Relaxed point defects in Mg4Ta2O9 (P-3c1)

Each is one defect in a periodic cell, named by the atoms that it adds and removes. Nearby atoms may have rearranged, and its site needn't be the most stable one. Unless it was free, the lattice is the bulk crystal's, which may come from another functional.

One interstitial H atom (HMg32O72Ta16, atomic moments summing to 0.8 μB), loosely relaxed in r2SCAN:
121
Lattice="10.3113 0 0 5.1556 8.9298 0 0 0 14.0305" pbc="T T T"
Mg 5.137 2.987 0.242
Mg 10.297 3.02 0.232
Mg 12.903 7.436 0.21
Mg 7.726 7.463 0.218
O 0.929 1.431 1.132
O 3.428 0.139 1.19
O 8.573 0.129 1.192
O 6.101 1.443 1.223
O 3.301 2.913 1.178
O 8.474 2.913 1.199
O 6.01 4.601 1.19
O 11.165 4.61 1.191
O 3.548 5.888 1.184
O 8.699 5.896 1.188
O 5.896 7.382 1.178
O 11.06 7.385 1.187
Ta 10.304 0.005 1.986
Ta 7.728 4.475 2.008
Ta 12.885 4.472 2.005
Ta 10.296 8.921 2.014
Mg 2.577 1.495 2.664
Mg 7.726 1.493 2.715
Mg 5.152 5.958 2.672
Mg 10.309 5.952 2.675
O 1.486 0.004 3.489
O 4.402 1.29 3.519
O 9.567 1.295 3.506
O 6.983 3.181 3.517
O 12.139 3.173 3.505
O 4.066 4.462 3.504
O 9.221 4.468 3.511
O 6.986 5.763 3.512
O 12.14 5.756 3.51
O 9.563 7.638 3.51
O 14.719 7.642 3.503
O 11.798 8.926 3.518
Mg 5.152 2.978 4.348
Mg 10.309 2.978 4.349
Mg 7.732 7.449 4.349
Mg 12.89 7.438 4.35
Ta 5.16 0.002 5.026
Ta 2.577 4.458 5.018
Ta 7.733 4.47 5.023
Ta 5.158 8.928 5.014
O 5.912 1.556 5.833
O 11.061 1.552 5.824
O 3.549 3.036 5.831
O 8.705 3.042 5.829
O 6.013 4.338 5.835
O 11.171 4.33 5.833
O 8.484 6.019 5.838
O 13.638 6.012 5.828
O 6.133 7.505 5.825
O 11.284 7.505 5.834
O 8.595 8.798 5.834
O 13.751 8.794 5.824
Mg 2.572 1.476 6.799
Mg 7.752 1.482 6.783
Mg 10.317 5.95 6.787
Mg 5.155 5.959 6.791
Mg 5.165 2.972 7.239
Mg 10.313 2.952 7.248
Mg 12.913 7.443 7.253
Mg 7.727 7.452 7.256
O 1.734 0.133 8.222
O 6.864 0.125 8.188
O 4.195 1.425 8.199
O 9.337 1.412 8.197
O 1.84 2.919 8.197
O 6.999 2.905 8.208
O 4.314 4.581 8.202
O 9.471 4.573 8.217
O 6.792 5.854 8.194
O 11.93 5.891 8.193
O 4.423 7.348 8.222
O 9.566 7.363 8.206
Ta 2.589 4.467 9.007
Ta 7.752 4.453 9.026
Ta 10.308 8.924 9.013
Ta 5.155 8.924 9.085
Mg 7.718 1.476 9.623
Mg 2.588 1.484 9.673
Mg 5.167 5.912 9.657
Mg 10.328 5.963 9.668
O 8.74 0.018 10.519
O 5.901 1.289 10.521
O 11.084 1.361 10.526
O 3.327 3.175 10.525
O 6.27 4.436 10.532
O 11.427 4.512 10.51
O 8.515 5.709 10.537
O 3.345 5.75 10.528
O 6.002 7.497 10.52
O 11.057 7.638 10.527
O 8.83 8.926 10.52
O 8.499 3.102 10.581
Mg 10.4 3.053 11.308
Mg 5.159 2.966 11.364
Mg 7.806 7.412 11.375
Mg 12.882 7.439 11.368
Ta 5.225 8.808 11.851
Ta 5.16 0.01 12.032
H 8.784 1.851 12.02
Ta 2.606 4.481 12.032
Ta 7.729 4.461 12.052
O 4.412 1.561 12.849
O 9.387 1.574 12.756
O 11.899 3.058 12.825
O 12.139 6.013 12.849
O 9.351 7.504 12.844
O 14.479 7.48 12.798
O 6.913 8.812 12.809
O 6.776 3.024 12.869
O 4.313 4.333 12.854
O 9.458 4.336 12.853
O 6.998 6.011 12.863
O 12.015 8.804 12.869
Mg 2.56 1.488 13.777
Mg 5.153 5.973 13.801
Mg 10.313 5.966 13.81
Mg 7.653 1.462 13.921

One interstitial H atom (HMg72O162Ta36, charge +1), relaxed in r2SCAN:
271
Lattice="-15.4669 0 0 -7.7335 -13.3947 0 -7.7335 4.4649 14.0305" pbc="T T T"
Mg -18.041 -10.416 0.231
Mg -12.885 -10.413 0.226
Mg -7.731 -10.425 0.23
Mg -15.469 -5.958 0.226
Mg -10.318 -5.973 0.23
Mg -5.143 -5.956 0.244
Mg -12.905 -1.483 0.238
Mg -2.573 -1.487 0.231
Mg -7.737 -1.43 0.243
O -6.808 -3.036 1.123
O -22.227 -11.975 1.188
O -17.073 -11.978 1.181
O -11.913 -11.966 1.182
O -19.872 -10.487 1.186
O -14.719 -10.48 1.181
O -9.56 -10.484 1.186
O -17.183 -8.799 1.183
O -12.025 -8.798 1.182
O -6.87 -8.804 1.186
O -19.649 -7.509 1.184
O -14.494 -7.507 1.184
O -9.335 -7.51 1.185
O -17.302 -6.016 1.18
O -12.144 -6.017 1.186
O -6.986 -6.016 1.176
O -14.615 -4.34 1.188
O -9.461 -4.342 1.175
O -4.303 -4.324 1.185
O -17.076 -3.041 1.186
O -11.943 -3.032 1.222
O -14.726 -1.557 1.188
O -9.567 -1.56 1.187
O -4.42 -1.548 1.177
O -12.03 0.127 1.189
O -6.87 0.146 1.184
O -1.719 0.13 1.187
Ta -20.617 -8.935 2.001
Ta -15.466 -8.929 2
Ta -10.309 -8.933 2
Ta -18.047 -4.464 2
Ta -12.908 -4.48 2.015
Ta -7.737 -4.465 1.99
Ta -15.469 -0.001 2.002
Ta -10.313 0.001 2.006
Ta -5.149 0.012 2.002
Mg -20.623 -11.909 2.676
Mg -15.468 -11.904 2.672
Mg -10.307 -11.905 2.672
Mg -18.042 -7.441 2.671
Mg -12.888 -7.45 2.671
Mg -7.731 -7.442 2.676
Mg -15.471 -2.976 2.676
Mg -10.32 -2.979 2.709
Mg -5.151 -2.97 2.667
O -23.944 -12.104 3.508
O -18.789 -12.105 3.509
O -13.635 -12.103 3.506
O -21.365 -10.221 3.507
O -16.212 -10.222 3.506
O -11.055 -10.221 3.507
O -19.129 -8.93 3.507
O -13.975 -8.932 3.507
O -8.819 -8.929 3.506
O -21.365 -7.637 3.505
O -16.211 -7.639 3.507
O -11.055 -7.64 3.507
O -18.791 -5.755 3.503
O -13.635 -5.764 3.512
O -8.482 -5.753 3.498
O -16.556 -4.466 3.506
O -11.402 -4.472 3.517
O -6.246 -4.458 3.485
O -18.79 -3.171 3.506
O -13.642 -3.182 3.52
O -8.477 -3.172 3.498
O -16.213 -1.291 3.51
O -11.059 -1.291 3.514
O -5.905 -1.291 3.5
O -13.976 -0.004 3.51
O -8.821 -0.002 3.506
O -3.665 0 3.504
Mg -23.197 -10.417 4.336
Mg -18.042 -10.418 4.345
Mg -12.889 -10.418 4.344
Mg -15.469 -5.956 4.347
Mg -10.31 -5.957 4.344
Mg -20.622 -5.948 4.335
Mg -18.045 -1.488 4.342
Mg -12.892 -1.493 4.346
Mg -7.735 -1.488 4.341
Ta -20.617 -8.926 5.014
Ta -15.466 -8.932 5.015
Ta -10.311 -8.927 5.013
Ta -18.043 -4.465 5.013
Ta -12.886 -4.47 5.025
Ta -7.734 -4.464 5.008
Ta -15.463 -0.001 5.013
Ta -10.312 -0.001 5.02
Ta -5.161 -0.003 5.013
O -24.803 -10.352 5.823
O -19.65 -10.351 5.832
O -14.494 -10.354 5.831
O -22.339 -9.055 5.826
O -17.183 -9.062 5.83
O -12.025 -9.063 5.834
O -19.87 -7.374 5.826
O -14.72 -7.38 5.832
O -9.559 -7.378 5.831
O -22.225 -5.885 5.817
O -17.073 -5.887 5.83
O -11.915 -5.897 5.835
O -19.764 -4.593 5.823
O -14.606 -4.601 5.835
O -9.449 -4.595 5.824
O -17.297 -2.912 5.83
O -12.141 -2.915 5.834
O -6.986 -2.913 5.821
O -19.652 -1.424 5.826
O -14.495 -1.423 5.835
O -9.34 -1.427 5.828
O -17.183 -0.131 5.83
O -12.029 -0.132 5.835
O -6.876 -0.131 5.828
O -14.716 1.552 5.83
O -9.564 1.552 5.831
O -4.413 1.552 5.826
Mg -23.194 -7.437 6.781
Mg -18.038 -7.443 6.786
Mg -12.891 -7.449 6.787
Mg -20.623 -2.979 6.782
Mg -15.464 -2.982 6.78
Mg -10.308 -2.98 6.787
Mg -18.054 1.491 6.755
Mg -12.883 1.49 6.784
Mg -7.733 1.488 6.787
Mg -23.19 -10.4 7.215
Mg -18.04 -10.42 7.239
Mg -12.89 -10.421 7.239
Mg -20.615 -5.95 7.23
Mg -15.463 -5.957 7.241
Mg -10.304 -5.958 7.234
Mg -18.049 -1.492 7.232
Mg -12.886 -1.495 7.24
Mg -7.735 -1.491 7.234
O -26.517 -10.489 8.205
O -21.371 -10.483 8.206
O -16.211 -10.485 8.203
O -24.053 -8.813 8.214
O -18.893 -8.8 8.199
O -13.739 -8.805 8.208
O -21.583 -7.505 8.187
O -16.431 -7.508 8.202
O -11.265 -7.525 8.204
O -23.943 -6.024 8.198
O -18.787 -6.018 8.198
O -13.626 -6.029 8.201
O -21.477 -4.337 8.194
O -16.324 -4.334 8.198
O -11.164 -4.346 8.195
O -19.014 -3.04 8.198
O -13.856 -3.049 8.206
O -8.702 -3.045 8.196
O -21.372 -1.557 8.194
O -11.057 -1.559 8.201
O -16.207 -1.546 8.206
O -18.907 0.129 8.195
O -13.752 0.123 8.206
O -8.593 0.126 8.199
O -16.441 1.436 8.161
O -11.283 1.418 8.203
O -6.127 1.421 8.199
Ta -25.773 -8.935 9.023
Ta -20.611 -8.925 9.005
Ta -15.463 -8.933 9.017
Ta -23.193 -4.466 9.009
Ta -18.047 -4.465 9.013
Ta -12.878 -4.477 9.013
Ta -20.633 -0.008 9.012
Ta -15.488 0.035 8.969
Ta -10.307 -0.008 9.013
Mg -18.078 1.473 9.632
Mg -12.886 -7.455 9.691
Mg -23.191 -7.428 9.67
Mg -18.031 -7.439 9.684
Mg -20.622 -2.981 9.681
Mg -15.466 -3.008 9.659
Mg -10.297 -2.986 9.677
Mg -12.874 1.485 9.678
Mg -7.734 1.489 9.684
O -27.247 -8.951 10.533
O -22.093 -8.89 10.506
O -16.952 -8.931 10.525
O -25.015 -7.674 10.535
O -19.861 -7.64 10.527
O -14.714 -7.644 10.527
O -22.446 -5.755 10.518
O -17.292 -5.752 10.522
O -12.137 -5.772 10.526
O -24.686 -4.476 10.517
O -19.528 -4.461 10.52
O -14.371 -4.472 10.522
O -22.456 -3.175 10.517
O -17.288 -3.168 10.522
O -12.121 -3.197 10.518
O -19.882 -1.294 10.519
O -14.694 -1.33 10.544
O -9.568 -1.294 10.524
O -22.114 0 10.521
O -16.949 -0.008 10.501
O -11.805 -0.005 10.525
O -19.875 1.284 10.524
O -14.722 1.273 10.517
O -9.567 1.289 10.524
O -12.146 3.174 10.523
O -6.984 3.169 10.526
O -17.279 3.092 10.572
Mg -15.377 3.032 11.289
Mg -25.769 -5.959 11.359
Mg -15.462 -5.959 11.361
Mg -20.615 -5.948 11.356
Mg -23.201 -1.492 11.358
Mg -18.065 -1.496 11.351
Mg -12.807 -1.531 11.356
Mg -20.623 2.965 11.366
Mg -10.307 2.978 11.357
Ta -15.388 -0.148 11.943
Ta -25.781 -8.928 12.048
Ta -20.602 -8.916 12.028
Ta -15.462 -8.934 12.033
Ta -23.197 -4.466 12.026
Ta -18.035 -4.467 12.029
Ta -12.886 -4.479 12.031
Ta -20.628 -0.004 12.029
Ta -10.301 0.011 12.031
H -17.007 1.826 11.985
O -16.394 1.541 12.706
O -29.206 -9.065 12.846
O -24.052 -9.07 12.846
O -21.362 -7.377 12.845
O -16.208 -7.38 12.847
O -24.171 -5.893 12.838
O -19.009 -5.886 12.843
O -26.636 -4.6 12.846
O -21.479 -4.596 12.841
O -16.318 -4.596 12.847
O -23.947 -2.914 12.84
O -18.787 -2.911 12.841
O -13.626 -2.906 12.833
O -21.595 -1.426 12.844
O -16.424 -1.438 12.842
O -11.283 -1.416 12.845
O -24.056 -0.129 12.847
O -18.905 -0.135 12.848
O -11.06 1.558 12.844
O -13.886 3.041 12.811
O -8.702 3.039 12.846
O -18.899 -9.06 12.852
O -26.524 -7.383 12.855
O -13.857 -5.893 12.851
O -13.758 -0.105 12.865
O -21.364 1.549 12.853
O -18.997 3.022 12.862
Mg -28.358 -7.445 13.816
Mg -23.195 -7.428 13.803
Mg -18.037 -7.437 13.808
Mg -25.776 -2.979 13.804
Mg -20.623 -2.979 13.803
Mg -15.453 -3.001 13.825
Mg -23.201 1.487 13.81
Mg -12.884 1.514 13.807
Mg -18.137 1.458 13.92

One interstitial H atom (HMg72O162Ta36, charge -1), loosely relaxed in r2SCAN:
271
Lattice="-15.4669 0 0 -7.7335 -13.3947 0 -7.7335 4.4649 14.0305" pbc="T T T"
H 0 0 0
Mg -18.034 -10.416 0.224
Mg -12.896 -10.41 0.223
Mg -7.731 -10.404 0.219
Mg -15.47 -5.964 0.224
Mg -10.314 -5.955 0.224
Mg -5.153 -5.954 0.224
Mg -12.879 -1.497 0.219
Mg -7.735 -1.485 0.225
Mg -2.591 -1.493 0.219
O -17.07 -11.972 1.188
O -11.948 -11.952 1.186
O -22.174 -11.869 1.246
O -19.844 -10.466 1.187
O -14.725 -10.48 1.187
O -9.568 -10.472 1.177
O -17.181 -8.797 1.187
O -12.031 -8.797 1.188
O -6.866 -8.784 1.186
O -19.648 -7.501 1.189
O -14.495 -7.512 1.187
O -9.34 -7.501 1.189
O -17.3 -6.02 1.188
O -12.14 -6.023 1.189
O -6.984 -6.013 1.185
O -14.609 -4.371 1.186
O -9.45 -4.34 1.185
O -4.301 -4.338 1.189
O -11.909 -3.056 1.186
O -17.081 -3.049 1.176
O -6.768 -3.041 1.185
O -14.659 -1.653 1.245
O -9.56 -1.555 1.189
O -4.426 -1.554 1.186
O -12.019 0.127 1.177
O -6.88 0.131 1.189
O -1.835 0.126 1.245
Ta -15.467 0 1.829
Ta -20.616 -8.933 2.001
Ta -15.467 -8.93 2.008
Ta -10.31 -8.931 2
Ta -18.045 -4.463 2
Ta -12.895 -4.469 2.001
Ta -7.734 -4.465 2.002
Ta -10.314 -0.001 2
Ta -5.156 0.007 2.001
Mg -20.642 -11.908 2.676
Mg -15.472 -11.906 2.673
Mg -10.3 -11.922 2.675
Mg -18.042 -7.438 2.673
Mg -12.888 -7.446 2.673
Mg -7.727 -7.442 2.671
Mg -15.459 -2.959 2.676
Mg -10.316 -2.982 2.671
Mg -5.158 -2.97 2.671
O -23.925 -12.093 3.453
O -18.793 -12.104 3.509
O -13.648 -12.101 3.514
O -21.352 -10.205 3.515
O -16.214 -10.22 3.516
O -11.056 -10.223 3.508
O -19.123 -8.92 3.515
O -13.976 -8.932 3.516
O -8.819 -8.926 3.506
O -21.362 -7.629 3.511
O -16.211 -7.637 3.515
O -11.058 -7.64 3.512
O -18.789 -5.756 3.512
O -13.63 -5.769 3.515
O -8.476 -5.758 3.51
O -16.553 -4.463 3.509
O -11.394 -4.475 3.511
O -6.243 -4.462 3.51
O -18.794 -3.174 3.506
O -13.629 -3.196 3.515
O -8.482 -3.175 3.51
O -16.232 -1.279 3.454
O -11.054 -1.294 3.506
O -5.912 -1.29 3.511
O -13.977 -0.024 3.454
O -8.821 0.002 3.512
O -3.687 0.007 3.515
Mg -23.195 -10.427 4.321
Mg -10.31 -5.958 4.347
Mg -20.62 -5.95 4.348
Mg -18.04 -1.479 4.321
Mg -12.899 -1.489 4.321
Mg -7.739 -1.487 4.347
Mg -18.047 -10.417 4.351
Mg -12.889 -10.421 4.351
Mg -15.464 -5.952 4.351
Ta -15.467 0 4.921
Ta -20.617 -8.924 5.019
Ta -15.467 -8.93 5.028
Ta -10.313 -8.932 5.015
Ta -18.042 -4.465 5.015
Ta -12.887 -4.473 5.019
Ta -7.734 -4.465 5.016
Ta -10.312 0.002 5.015
Ta -5.164 0.002 5.019
O -24.806 -10.355 5.822
O -14.497 -10.352 5.842
O -19.647 -10.348 5.835
O -22.338 -9.055 5.828
O -17.184 -9.059 5.842
O -12.029 -9.059 5.837
O -19.869 -7.371 5.837
O -14.721 -7.378 5.841
O -9.561 -7.379 5.83
O -22.228 -5.887 5.832
O -17.073 -5.888 5.837
O -11.916 -5.897 5.837
O -19.763 -4.59 5.83
O -14.605 -4.6 5.835
O -9.451 -4.596 5.832
O -17.296 -2.911 5.823
O -12.14 -2.917 5.828
O -6.988 -2.912 5.832
O -19.657 -1.423 5.828
O -14.499 -1.421 5.793
O -9.344 -1.425 5.829
O -17.18 -0.128 5.794
O -12.031 -0.129 5.823
O -6.883 -0.126 5.837
O -14.721 1.548 5.793
O -9.565 1.553 5.837
O -4.415 1.554 5.835
Mg -23.198 -7.444 6.79
Mg -18.035 -7.442 6.812
Mg -12.895 -7.449 6.812
Mg -20.622 -2.973 6.79
Mg -15.463 -2.967 6.773
Mg -10.315 -2.978 6.789
Mg -18.039 1.48 6.773
Mg -12.9 1.487 6.772
Mg -7.738 1.497 6.812
Mg -23.196 -10.427 7.219
Mg -20.619 -5.952 7.241
Mg -10.312 -5.957 7.241
Mg -18.039 -1.481 7.219
Mg -12.899 -1.488 7.219
Mg -7.736 -1.485 7.241
Mg -18.034 -10.417 7.258
Mg -12.895 -10.409 7.258
Mg -15.471 -5.963 7.258
O -26.519 -10.483 8.196
O -21.369 -10.483 8.194
O -16.213 -10.478 8.238
O -24.051 -8.803 8.193
O -18.903 -8.801 8.208
O -13.754 -8.802 8.237
O -21.59 -7.504 8.201
O -16.435 -7.509 8.237
O -11.277 -7.507 8.203
O -23.946 -6.018 8.198
O -18.794 -6.013 8.203
O -13.638 -6.019 8.208
O -21.483 -4.334 8.198
O -16.329 -4.329 8.196
O -11.171 -4.339 8.201
O -19.018 -3.032 8.194
O -13.861 -3.042 8.194
O -8.706 -3.043 8.198
O -21.373 -1.551 8.201
O -16.213 -1.551 8.189
O -11.065 -1.559 8.193
O -18.905 0.13 8.194
O -13.75 0.129 8.189
O -8.596 0.125 8.202
O -16.437 1.422 8.189
O -11.287 1.418 8.196
O -6.128 1.426 8.208
Ta -25.77 -8.931 9.012
Ta -20.622 -8.932 9.016
Ta -23.2 -4.465 9.014
Ta -18.047 -4.457 9.012
Ta -12.892 -4.464 9.016
Ta -20.621 0.002 9.016
Ta -15.467 0 9.003
Ta -10.317 -0.006 9.012
Ta -15.467 -8.929 9.109
Mg -12.894 -7.451 9.709
Mg -23.196 -7.443 9.684
Mg -18.035 -7.441 9.709
Mg -20.624 -2.972 9.684
Mg -15.47 -2.978 9.68
Mg -10.314 -2.98 9.683
Mg -18.045 1.491 9.68
Mg -12.887 1.487 9.68
Mg -7.739 1.497 9.71
O -27.247 -8.936 10.516
O -22.113 -8.932 10.519
O -25.022 -7.639 10.519
O -19.88 -7.635 10.524
O -22.452 -5.755 10.521
O -12.14 -5.755 10.525
O -17.305 -5.734 10.516
O -24.691 -4.468 10.521
O -19.54 -4.455 10.519
O -14.381 -4.466 10.522
O -22.458 -3.172 10.521
O -17.304 -3.161 10.516
O -12.145 -3.173 10.519
O -19.876 -1.29 10.519
O -14.723 -1.292 10.515
O -9.572 -1.3 10.519
O -22.115 -0.004 10.524
O -16.958 0.002 10.515
O -11.811 -0.01 10.516
O -19.878 1.293 10.522
O -14.72 1.29 10.515
O -9.583 1.276 10.516
O -17.286 3.171 10.516
O -12.142 3.174 10.522
O -16.957 -8.906 10.577
O -14.702 -7.651 10.577
O -7.009 3.163 10.578
Mg -25.776 -5.959 11.359
Mg -15.475 -5.971 11.355
Mg -20.618 -5.948 11.359
Mg -23.207 -1.488 11.359
Mg -18.046 -1.484 11.357
Mg -12.892 -1.492 11.358
Mg -20.634 2.992 11.355
Mg -15.463 2.976 11.358
Mg -10.292 2.979 11.355
Ta -25.778 -8.937 12.029
Ta -20.621 -8.929 12.03
Ta -23.2 -4.465 12.028
Ta -18.039 -4.461 12.029
Ta -12.889 -4.467 12.031
Ta -20.624 0.001 12.031
Ta -15.467 0 12.022
Ta -10.318 0.003 12.029
Ta -15.467 -8.929 12.202
O -29.099 -9.056 12.785
O -24.054 -9.06 12.842
O -26.508 -7.376 12.845
O -21.374 -7.375 12.842
O -16.275 -7.277 12.785
O -24.166 -5.889 12.845
O -19.025 -5.874 12.844
O -26.634 -4.592 12.842
O -21.484 -4.59 12.845
O -16.325 -4.559 12.844
O -23.95 -2.916 12.846
O -18.794 -2.906 12.841
O -13.634 -2.909 12.843
O -21.594 -1.428 12.842
O -16.439 -1.418 12.844
O -11.286 -1.428 12.841
O -24.068 -0.145 12.845
O -18.903 -0.133 12.843
O -13.753 -0.133 12.844
O -11.09 1.536 12.844
O -16.209 1.551 12.844
O -8.76 2.939 12.785
O -18.986 3.023 12.844
O -13.864 3.042 12.843
O -18.915 -9.057 12.854
O -13.853 -5.88 12.854
O -21.366 1.542 12.854
Mg -28.343 -7.437 13.812
Mg -23.199 -7.445 13.806
Mg -18.055 -7.432 13.811
Mg -25.782 -2.976 13.806
Mg -20.621 -2.974 13.806
Mg -15.464 -2.966 13.807
Mg -23.203 1.474 13.812
Mg -18.038 1.48 13.807
Mg -12.9 1.486 13.807

One interstitial Ag atom (AgMg32O72Ta16, charge +3, atomic moments summing to 1.9 μB), loosely relaxed in r2SCAN:
121
Lattice="10.3113 0 0 5.1556 8.9298 0 0 0 14.0305" pbc="T T T"
Mg 10.32 2.951 0.175
Mg 7.721 7.448 0.174
Mg 12.915 7.451 0.174
O 3.451 0.131 1.194
O 8.585 0.134 1.186
O 0.993 1.429 1.186
O 6.089 1.431 1.189
O 3.366 2.941 1.186
O 8.481 2.91 1.196
O 6.036 4.544 1.192
O 11.138 4.597 1.175
O 3.558 5.876 1.193
O 8.738 5.917 1.171
O 11.081 7.333 1.173
O 5.912 7.355 1.185
Ta 7.86 4.505 1.991
Ta 12.804 4.54 1.99
Ta 10.296 8.801 1.992
Ta 5.163 8.924 1.983
Ag 5.164 2.97 2.369
Mg 7.794 1.425 2.667
Mg 2.506 1.467 2.666
Mg 10.322 5.948 2.702
Mg 5.189 6.025 2.664
O 6.607 0.003 3.504
O 9.595 1.289 3.491
O 4.368 1.369 3.538
O 6.95 3.088 3.539
O 1.87 3.206 3.504
O 9.223 4.43 3.486
O 4.171 4.461 3.535
O 7.014 5.71 3.504
O 12.183 5.76 3.485
O 9.553 7.655 3.486
O 14.718 7.652 3.492
O 6.646 8.905 3.492
Mg 10.311 2.943 4.364
Mg 12.928 7.445 4.365
Mg 7.722 7.459 4.366
Mg 5.161 2.974 4.815
Ta 5.164 8.926 5.021
Ta 12.847 4.445 5.063
Ta 7.749 4.512 5.065
Ta 10.359 8.894 5.063
O 11.068 1.56 5.81
O 8.699 3.044 5.795
O 11.145 4.347 5.824
O 8.515 6.036 5.823
O 13.645 5.999 5.796
O 6.143 7.496 5.811
O 11.295 7.467 5.825
O 8.614 8.807 5.796
O 13.746 8.793 5.81
O 5.901 1.51 5.915
O 3.525 3.066 5.914
O 6.061 4.344 5.917
Mg 2.573 1.472 6.825
Mg 7.759 1.479 6.826
Mg 5.157 5.969 6.826
Mg 10.317 5.951 6.848
Mg 10.313 2.963 7.273
Mg 7.734 7.447 7.274
Mg 12.907 7.44 7.274
Mg 5.165 2.975 7.476
O 1.722 0.128 8.188
O 6.88 0.114 8.192
O 4.176 1.409 8.227
O 9.347 1.416 8.187
O 1.827 2.915 8.192
O 7.015 2.901 8.228
O 4.3 4.612 8.228
O 9.466 4.593 8.19
O 6.78 5.891 8.194
O 11.92 5.892 8.189
O 4.419 7.376 8.187
O 9.569 7.367 8.191
Ta 7.754 4.477 9.017
Ta 12.875 4.466 9.013
Ta 5.162 8.926 9.009
Ta 10.325 8.909 9.014
Mg 2.582 1.474 9.692
Mg 7.753 1.49 9.693
Mg 5.153 5.957 9.693
Mg 10.318 5.951 9.699
O 8.829 0.002 10.517
O 0.755 1.286 10.517
O 5.917 1.275 10.502
O 3.313 3.171 10.504
O 8.501 3.179 10.515
O 6.257 4.476 10.504
O 11.402 4.468 10.528
O 8.492 5.756 10.528
O 13.627 5.76 10.514
O 5.905 7.634 10.517
O 11.063 7.63 10.528
O 8.829 8.912 10.514
Mg 5.162 2.973 11.195
Mg 10.323 2.968 11.338
Mg 7.734 7.441 11.335
Mg 12.903 7.444 11.335
Ta 7.755 4.462 12.002
Ta 12.89 4.476 12.005
Ta 5.164 8.928 12.004
Ta 10.312 8.914 12.003
O 4.368 1.548 12.782
O 9.593 1.555 12.841
O 6.798 2.999 12.786
O 4.326 4.376 12.784
O 12.156 6.019 12.85
O 9.341 7.509 12.849
O 14.488 7.521 12.839
O 6.875 8.776 12.841
O 11.948 3.055 12.87
O 9.457 4.324 12.851
O 6.995 5.986 12.872
O 12.011 8.809 12.873
Mg 2.563 1.458 13.747
Mg 7.779 1.479 13.746
Mg 10.318 5.95 13.721
Mg 5.148 5.988 13.744
Mg 5.163 2.974 13.881

One interstitial Ag atom (AgMg32O72Ta16, charge -1), loosely relaxed in r2SCAN:
121
Lattice="10.3113 0 0 5.1556 8.9298 0 0 0 14.0305" pbc="T T T"
O 5.612 0.715 0.081
Mg 10.292 2.98 0.228
Mg 12.906 7.438 0.183
Mg 7.738 7.453 0.255
O 3.237 2.94 1.091
O 8.552 0.155 1.22
O 0.925 1.434 1.198
O 8.503 2.931 1.224
O 11.164 4.589 1.202
O 3.569 5.877 1.2
O 8.745 5.917 1.212
O 11.154 7.314 1.235
O 5.898 7.407 1.206
O 3.326 0.14 1.275
O 6.104 4.756 1.269
Ta 5.151 0.008 1.895
Ta 10.293 0.002 2.017
Ag 5.603 2.626 2.028
Ta 12.878 4.473 1.999
Ta 7.835 4.507 2.065
Mg 2.556 1.462 2.689
Mg 5.183 5.97 2.717
Mg 10.368 6.021 2.692
Mg 7.798 1.451 2.81
O 1.854 3.174 3.523
O 4.117 4.425 3.527
O 12.183 5.751 3.536
O 14.706 7.648 3.532
O 9.562 7.655 3.509
O 6.626 8.912 3.534
O 11.793 8.915 3.526
O 9.603 1.31 3.553
O 9.283 4.526 3.559
O 7.009 5.756 3.591
O 4.306 1.298 3.657
O 7.124 3.182 3.688
Mg 10.335 2.997 4.377
Mg 12.882 7.448 4.379
Mg 7.763 7.46 4.37
Mg 5.159 2.978 4.583
Ta 0.025 -0.001 5.047
Ta 5.152 -0.001 4.989
Ta 2.595 4.47 5.03
Ta 7.765 4.493 5.107
O 13.661 6.015 5.847
O 11.303 7.502 5.842
O 13.761 8.813 5.85
O 5.911 1.545 5.88
O 11.087 1.55 5.855
O 3.562 3.066 5.902
O 8.745 3.059 5.898
O 6.043 4.344 5.919
O 11.197 4.341 5.851
O 8.533 6.051 5.878
O 6.138 7.5 5.859
O 8.61 8.778 5.884
Mg 2.614 1.473 6.829
Mg 7.737 1.481 6.831
Mg 5.166 5.961 6.83
Mg 10.346 5.981 6.817
Mg 5.17 2.954 7.34
Mg 10.326 2.973 7.262
Mg 7.774 7.447 7.27
Mg 12.889 7.465 7.261
O 1.753 0.127 8.216
O 9.364 1.42 8.215
O 1.828 2.913 8.19
O 7.002 2.905 8.243
O 4.312 4.599 8.222
O 9.471 4.591 8.225
O 6.788 5.889 8.219
O 11.924 5.911 8.207
O 4.43 7.377 8.208
O 9.585 7.357 8.233
O 6.89 0.122 8.252
O 4.203 1.425 8.27
Ta 0.035 0 9.026
Ta 7.757 4.467 9.039
Ta 12.884 4.465 8.995
Ta 10.313 8.896 9.105
Mg 2.606 1.461 9.739
Mg 7.753 1.462 9.708
Mg 5.164 5.964 9.703
Mg 10.307 5.962 9.714
O 0.762 1.289 10.532
O 3.29 3.205 10.459
O 8.483 3.16 10.543
O 6.241 4.469 10.52
O 11.385 4.468 10.516
O 13.629 5.759 10.503
O 5.941 7.63 10.527
O 8.847 8.896 10.531
O 14.024 8.902 10.499
O 5.948 1.271 10.565
O 8.476 5.736 10.551
O 11.038 7.618 10.57
Mg 5.117 2.962 11.157
Mg 12.888 7.425 11.286
Mg 10.31 2.96 11.37
Mg 7.786 7.456 11.399
Ta 12.864 4.46 12.009
Ta 5.139 8.896 12.037
Ta 7.72 4.452 12.05
Ta 5.236 0.06 12.2
O 4.1 1.646 12.496
O 12.282 8.719 12.631
O 6.728 3.007 12.819
O 11.873 3.056 12.834
O 4.299 4.382 12.782
O 9.567 1.533 12.855
O 9.431 4.331 12.872
O 7.005 6 12.88
O 12.142 5.985 12.852
O 14.564 7.45 12.866
O 9.358 7.509 12.869
O 6.854 8.764 12.858
Mg 7.687 1.422 13.775
Mg 2.488 1.454 13.774
Mg 4.951 2.808 13.805
Mg 5.178 5.928 13.84
Mg 10.328 5.97 13.827
